Relaxed structures: I4/mcm KInTe2(110) on P-31m InSiTe3(0001)

1 cell of KInTe2(110) on 1 of InSiTe3(0001), with [1-11] along [11-20]; the film is strained by +0.6% and −3.5% in the plane and +1.0% along its normal. The learned potential PET-MAD placed the film on the substrate, for up to three pairs of terminations. DFT then relaxed up to 6 Å on each side of the interface, with the rest of the substrate held and the rest of the film rigid, and the same atoms of each slab alone.

The interface (16 In, 8 K, 8 Si and 40 Te atoms), relaxed in r2SCAN+rVV10:
72
Lattice="7.0799 0 0 -3.54 6.1314 0 0 0 67.2" pbc="T T F"
Te 1.199 2.07 7.511
Te 4.736 4.049 7.509
Te 1.137 6.126 7.511
Si 3.537 6.126 8.249
In 3.541 2.046 9.4
In 0.002 4.087 9.4
Si 0 0 10.549
Te 2.398 0 11.289
Te -1.199 2.077 11.289
Te 2.341 4.055 11.289
Te 4.682 0 14.7
Te 1.199 2.077 14.7
Te -2.341 4.055 14.7
Si 0 0 15.442
In 3.54 2.044 16.598
In 0 4.088 16.598
Si 0 0 17.753
Te 2.398 0 18.495
Te -1.199 2.077 18.495
Te 2.341 4.055 18.495
Te 4.682 0 21.906
Te 1.199 2.077 21.906
Te -2.341 4.055 21.906
Si 0 0 22.648
In 3.54 2.044 23.804
In 0 4.088 23.804
Si 0 0 24.959
Te 2.398 0 25.701
Te -1.199 2.077 25.701
Te 2.341 4.055 25.701
Te 4.685 0.018 29.038
Te -2.355 4.084 29.038
Te 1.198 2.093 29.061
Si -0.007 0.017 29.81
In 3.533 2.071 30.928
In -0.004 4.13 30.902
Si 7.058 0.01 32.124
Te 2.381 0.002 32.841
Te -1.218 2.119 32.786
Te 2.311 4.078 32.871
K 3.815 1.854 35.757
Te 0.321 1.734 36.345
In -0.513 3.31 38.535
Te 0.46 5.932 38.539
In 1.224 0.245 38.56
Te 3.786 3.756 38.585
Te 0.355 1.791 40.743
K 3.895 1.787 41.611
K 2.126 4.854 41.603
Te -1.417 4.852 42.492
In 1.251 0.258 44.684
Te 5.551 0.684 44.686
Te 2.24 2.892 44.684
In -0.538 3.321 44.687
Te -1.419 4.854 46.879
K 3.896 1.788 47.758
K 2.125 4.853 47.765
Te 0.353 1.786 48.646
In 1.232 0.256 50.841
In -0.519 3.324 50.838
Te 3.781 3.75 50.84
Te 0.47 5.957 50.838
Te 0.351 1.788 53.033
K 3.895 1.787 53.919
K 2.126 4.854 53.912
Te -1.417 4.851 54.811
In 1.259 0.251 57.002
Te 5.556 0.706 56.96
Te 2.23 2.868 56.962
In -0.552 3.323 57.002
Te -1.427 4.848 59.231
K 2.111 4.859 59.692

The strained slab of I4/mcm KInTe2(110) alone (8 In, 8 K and 16 Te atoms), relaxed in r2SCAN+rVV10:
32
Lattice="7.0799 0 0 -3.54 6.1314 0 0 0 38.4" pbc="T T F"
K 3.886 1.803 7.269
Te 0.348 1.794 7.731
In 1.222 0.269 9.96
In -0.507 3.326 9.959
Te 3.789 3.784 10.002
Te 0.465 5.943 10
Te 0.356 1.796 12.151
K 3.899 1.799 13.049
K 2.13 4.865 13.042
Te -1.413 4.863 13.93
In 1.255 0.27 16.123
Te 5.555 0.695 16.124
Te 2.244 2.903 16.122
In -0.534 3.333 16.125
Te -1.415 4.865 18.317
K 3.9 1.799 19.196
K 2.129 4.864 19.204
Te 0.357 1.797 20.085
In 1.236 0.267 22.279
In -0.515 3.335 22.277
Te 3.785 3.761 22.278
Te 0.474 5.969 22.277
Te 0.355 1.8 24.472
K 3.899 1.799 25.358
K 2.13 4.865 25.351
Te -1.413 4.863 26.25
In 1.263 0.262 28.441
Te 5.56 0.718 28.398
Te 2.234 2.879 28.401
In -0.548 3.334 28.441
Te -1.423 4.859 30.669
K 2.115 4.87 31.131
